Relaxed structures: P-3m1 MgBe2N2(10-11) on R3m InGaZnO4(11-20)

3 cells of MgBe2N2(10-11) on 1 of InGaZnO4(11-20), with [2-1-1-3] along [1-100]; the film is strained by +1.3% and −2.6% in the plane and +0.5% along its normal. The learned potential PET-MAD placed the film on the substrate, for up to three pairs of terminations. DFT then relaxed up to 6 Å on each side of the interface, with the rest of the substrate held and the rest of the film rigid, and the same atoms of each slab alone.

The interface (42 Be, 11 Ga, 11 In, 21 Mg, 42 N, 44 O and 11 Zn atoms), relaxed in r2SCAN+rVV10:
182
Lattice="5.7329 0 0 1.911 8.5737 0 0 0 46.08" pbc="T T F"
O 3.889 4.18 6.523
O 6.046 2.14 6.633
O 3.836 7.833 6.553
O 1.783 5.733 6.666
In 1.935 3.436 6.781
Ga 3.629 6.018 6.795
Zn 0.366 0.28 6.892
O 2.913 2 8.194
In 4.801 3.05 8.194
O 6.76 8.067 8.162
Zn 4.828 8.566 8.175
O 4.77 6.097 8.338
Ga 6.657 6.088 8.275
O 6.613 4.138 8.507
O 5.711 1.94 9.924
O 3.788 4.095 9.917
O 1.916 6.177 9.932
O 3.869 8.072 9.887
Zn 1.932 8.552 9.944
In 1.912 2.963 9.95
Ga 3.816 6.053 9.955
Zn 2.866 0.006 11.58
O 2.866 1.974 11.58
In 4.777 3.033 11.58
O 0.956 4.107 11.58
O 4.777 6.074 11.58
Ga 6.688 6.055 11.58
O 6.688 8.024 11.58
Zn 5.733 0.006 13.235
O 5.733 1.974 13.235
In 1.911 3.033 13.235
O 3.822 4.107 13.235
O 1.911 6.074 13.235
Ga 3.822 6.055 13.235
O 3.822 8.024 13.235
Zn 2.866 0.006 14.89
O 2.866 1.974 14.89
In 4.777 3.033 14.89
O 0.956 4.107 14.89
O 4.777 6.074 14.89
Ga 6.688 6.055 14.89
O 6.688 8.024 14.89
Zn 5.733 0.006 16.545
O 5.733 1.974 16.545
In 1.911 3.033 16.545
O 3.822 4.107 16.545
O 1.911 6.074 16.545
Ga 3.822 6.055 16.545
O 3.822 8.024 16.545
Zn 2.866 0.006 18.2
O 2.866 1.974 18.2
In 4.777 3.033 18.2
O 0.956 4.107 18.2
O 4.777 6.074 18.2
Ga 6.688 6.055 18.2
O 6.688 8.024 18.2
Zn 0.061 0.13 19.718
O 1.916 5.952 19.847
Ga 3.818 6.039 19.837
O 3.804 8.017 19.83
O 5.764 2.064 19.895
In 1.914 3.13 19.887
O 3.845 4.087 19.869
O 6.697 8.059 21.244
Zn 2.972 0.081 21.372
O 4.814 6.045 21.433
O 2.872 2.021 21.528
Ga 6.706 6.087 21.515
In 4.764 3.09 21.625
O 0.946 4.124 21.691
Zn 2.178 8.521 22.697
O 5.753 1.801 23.105
O 3.586 4.224 23.121
Ga 3.848 6.153 23.061
O 1.933 6.513 23.069
O 4.086 8.091 23.058
In 1.874 2.888 23.206
Be 4.418 7.892 24.638
Be 3.793 4.564 24.741
N 4.817 6.031 24.853
Mg 6.888 6.94 25.043
Mg 5.627 1.322 25.179
Be 3.356 1.903 25.193
N 3.686 0.322 25.346
N 1.767 2.35 25.474
N 4.348 3.148 25.466
Mg 6.134 4.255 25.505
N 2.314 5.12 25.628
N 2.945 8.041 25.584
Be 3.418 6.403 25.975
Be 2.12 0.593 26.155
Be 2.782 3.61 26.211
Be 4.035 0.201 27.034
Be 4.638 3.037 27.119
Be 5.286 5.951 27.298
N 5.711 4.328 27.633
N 6.34 7.164 27.631
N 5.088 1.445 27.65
Mg 1.878 5.345 27.721
Mg 2.471 8.154 27.692
Mg 1.214 2.433 27.778
N 3.765 6.303 27.847
N 2.445 0.604 27.867
N 3.077 3.436 27.914
Be 3.555 1.804 28.431
Be 4.164 4.657 28.436
Be 4.819 7.585 28.424
Be 5.388 1.36 29.368
Be 6.025 4.218 29.368
Be 6.662 7.076 29.368
N 0.752 2.591 29.912
N 1.389 5.449 29.912
N 2.026 8.307 29.912
Mg 1.989 0.727 30.041
Mg 2.626 3.585 30.041
Mg 3.263 6.443 30.041
N 3.863 1.724 30.168
N 4.5 4.582 30.168
N 5.137 7.44 30.168
Be 4.323 0.099 30.711
Be 4.96 2.957 30.711
Be 5.597 5.815 30.711
Be 1.068 2.5 31.652
Be 1.705 5.358 31.652
Be 2.342 8.216 31.652
N 1.528 0.874 32.196
N 2.165 3.732 32.196
N 2.802 6.59 32.196
Mg 3.402 1.867 32.325
Mg 4.039 4.725 32.325
Mg 4.676 7.583 32.325
N 4.639 0.006 32.452
N 5.276 2.864 32.452
N 5.913 5.722 32.452
Be 5.737 1.239 32.995
Be 6.373 4.097 32.995
Be 7.011 6.955 32.995
Be 1.844 0.782 33.936
Be 2.481 3.64 33.936
Be 3.118 6.498 33.936
N 2.941 2.014 34.48
N 3.578 4.872 34.48
N 4.215 7.73 34.48
Mg 4.178 0.15 34.609
Mg 4.815 3.007 34.609
Mg 5.452 5.865 34.609
N 0.319 1.147 34.736
N 0.956 4.005 34.736
N 1.593 6.862 34.736
Be 1.417 2.379 35.279
Be 2.054 5.237 35.279
Be 2.691 8.095 35.279
Be 3.257 1.911 36.207
Be 3.894 4.769 36.207
Be 4.531 7.627 36.207
N 3.712 0.287 36.73
N 4.349 3.145 36.73
N 4.986 6.003 36.73
Mg 5.595 1.284 36.877
Mg 6.232 4.142 36.877
Mg 6.869 7 36.877
N 1.736 2.283 37.009
N 2.373 5.141 37.009
N 3.01 7.999 37.009
Be 2.185 0.656 37.548
Be 2.822 3.514 37.548
Be 3.459 6.372 37.548
Be 4.072 0.178 38.449
Be 4.709 3.036 38.449
Be 5.346 5.894 38.449
N 5.1 1.436 38.994
N 5.737 4.294 38.994
N 6.374 7.152 38.994
Mg 1.217 2.435 39.232
Mg 1.854 5.293 39.232
Mg 2.49 8.151 39.232
N 2.507 0.549 39.306
N 3.144 3.407 39.306
N 3.781 6.265 39.306
Be 3.584 1.794 39.603
Be 4.221 4.652 39.603
Be 4.858 7.51 39.603

The slab of R3m InGaZnO4(11-20) alone (11 Ga, 11 In, 44 O and 11 Zn atoms), relaxed in r2SCAN+rVV10:
77
Lattice="5.7329 0 0 1.911 8.5737 0 0 0 30.24" pbc="T T F"
O 3.889 4.18 6.753
O 3.836 7.833 6.783
O 6.046 2.14 6.863
O 1.783 5.733 6.896
In 1.935 3.436 7.011
Ga 3.629 6.018 7.024
Zn 0.366 0.28 7.122
O 2.913 2 8.423
In 4.801 3.05 8.424
O 6.76 8.067 8.391
Zn 4.828 8.566 8.405
Ga 6.657 6.088 8.505
O 4.77 6.097 8.568
O 6.613 4.138 8.737
O 3.788 4.095 10.147
O 3.869 8.072 10.117
O 5.711 1.94 10.153
In 1.912 2.963 10.18
Ga 3.816 6.053 10.185
O 1.916 6.177 10.162
Zn 1.932 8.552 10.174
Zn 2.866 0.006 11.81
O 2.866 1.974 11.81
In 4.777 3.033 11.81
O 0.956 4.107 11.81
O 4.777 6.074 11.81
Ga 6.688 6.055 11.81
O 6.688 8.024 11.81
Zn 5.733 0.006 13.465
O 5.733 1.974 13.465
In 1.911 3.033 13.465
O 3.822 4.107 13.465
O 1.911 6.074 13.465
Ga 3.822 6.055 13.465
O 3.822 8.024 13.465
Zn 2.866 0.006 15.12
O 2.866 1.974 15.12
In 4.777 3.033 15.12
O 0.956 4.107 15.12
O 4.777 6.074 15.12
Ga 6.688 6.055 15.12
O 6.688 8.024 15.12
Zn 5.733 0.006 16.775
O 5.733 1.974 16.775
In 1.911 3.033 16.775
O 3.822 4.107 16.775
O 1.911 6.074 16.775
Ga 3.822 6.055 16.775
O 3.822 8.024 16.775
Zn 2.866 0.006 18.43
O 2.866 1.974 18.43
In 4.777 3.033 18.43
O 0.956 4.107 18.43
O 4.777 6.074 18.43
Ga 6.688 6.055 18.43
O 6.688 8.024 18.43
O 5.709 1.944 20.088
In 1.912 2.96 20.058
O 3.788 4.095 20.093
Ga 3.815 6.052 20.055
O 1.916 6.177 20.076
O 3.865 8.068 20.122
Zn 1.93 8.559 20.066
O 6.618 4.137 21.504
O 4.773 6.095 21.669
Ga 6.657 6.087 21.731
Zn 2.914 0 21.832
O 2.907 2.003 21.823
In 4.799 3.047 21.81
O 6.755 8.066 21.843
Zn 0.362 0.281 23.114
In 1.931 3.436 23.225
Ga 3.632 6.014 23.212
O 1.79 5.736 23.334
O 6.045 2.138 23.375
O 3.891 4.179 23.48
O 3.831 7.829 23.451

The strained slab of P-3m1 MgBe2N2(10-11) alone (42 Be, 21 Mg and 42 N atoms), relaxed in r2SCAN+rVV10:
105
Lattice="5.7329 0 0 1.911 8.5737 0 0 0 28" pbc="T T F"
Be 3.205 1.953 6.706
Be 3.842 4.811 6.706
Be 4.479 7.669 6.706
N 3.648 0.339 6.994
N 4.285 3.197 6.994
N 4.922 6.055 6.994
Mg 5.577 1.308 7.08
Mg 6.213 4.166 7.08
Mg 6.85 7.024 7.08
N 1.687 2.313 7.307
N 2.324 5.171 7.307
N 2.961 8.029 7.307
Be 2.082 0.711 7.856
Be 2.719 3.569 7.856
Be 3.356 6.427 7.856
Be 3.973 0.23 8.768
Be 4.61 3.088 8.768
Be 5.247 5.946 8.768
N 5.06 1.463 9.301
N 5.697 4.321 9.301
N 6.334 7.179 9.301
Mg 1.197 2.463 9.442
Mg 1.833 5.321 9.442
Mg 2.47 8.179 9.442
N 2.445 0.601 9.572
N 3.082 3.459 9.572
N 3.719 6.316 9.572
Be 3.537 1.835 10.109
Be 4.174 4.692 10.109
Be 4.811 7.55 10.109
Be 5.377 1.369 11.044
Be 6.014 4.227 11.044
Be 6.651 7.085 11.044
N 0.741 2.6 11.588
N 1.378 5.458 11.588
N 2.015 8.316 11.588
Mg 1.978 0.736 11.717
Mg 2.615 3.594 11.717
Mg 3.252 6.452 11.717
N 3.852 1.733 11.844
N 4.489 4.591 11.844
N 5.126 7.449 11.844
Be 4.312 0.108 12.387
Be 4.949 2.966 12.387
Be 5.587 5.824 12.387
Be 1.057 2.509 13.328
Be 1.694 5.367 13.328
Be 2.331 8.225 13.328
N 1.517 0.882 13.872
N 2.154 3.74 13.872
N 2.791 6.598 13.872
Mg 3.391 1.876 14.001
Mg 4.028 4.734 14.001
Mg 4.665 7.592 14.001
N 4.628 0.015 14.128
N 5.265 2.873 14.128
N 5.902 5.731 14.128
Be 5.726 1.248 14.671
Be 6.363 4.106 14.671
Be 7 6.964 14.671
Be 1.833 0.791 15.611
Be 2.47 3.649 15.611
Be 3.107 6.507 15.611
N 2.93 2.023 16.156
N 3.567 4.88 16.156
N 4.204 7.738 16.156
Mg 4.167 0.158 16.285
Mg 4.804 3.016 16.285
Mg 5.441 5.874 16.285
N 0.308 1.155 16.412
N 0.945 4.013 16.412
N 1.582 6.871 16.412
Be 1.406 2.388 16.955
Be 2.043 5.246 16.955
Be 2.68 8.104 16.955
Be 3.246 1.92 17.882
Be 3.883 4.778 17.882
Be 4.52 7.636 17.882
N 3.701 0.296 18.405
N 4.338 3.154 18.405
N 4.975 6.011 18.405
Mg 5.584 1.293 18.552
Mg 6.221 4.151 18.552
Mg 6.858 7.009 18.552
N 1.725 2.292 18.685
N 2.362 5.15 18.685
N 2.999 8.008 18.685
Be 2.174 0.665 19.223
Be 2.811 3.523 19.223
Be 3.448 6.381 19.223
Be 4.061 0.187 20.125
Be 4.698 3.045 20.125
Be 5.335 5.903 20.125
N 5.089 1.445 20.67
N 5.726 4.303 20.67
N 6.363 7.161 20.67
Mg 1.206 2.444 20.908
Mg 1.843 5.302 20.908
Mg 2.48 8.16 20.908
N 2.496 0.558 20.981
N 3.133 3.416 20.981
N 3.77 6.274 20.981
Be 3.573 1.802 21.279
Be 4.21 4.66 21.279
Be 4.847 7.518 21.279
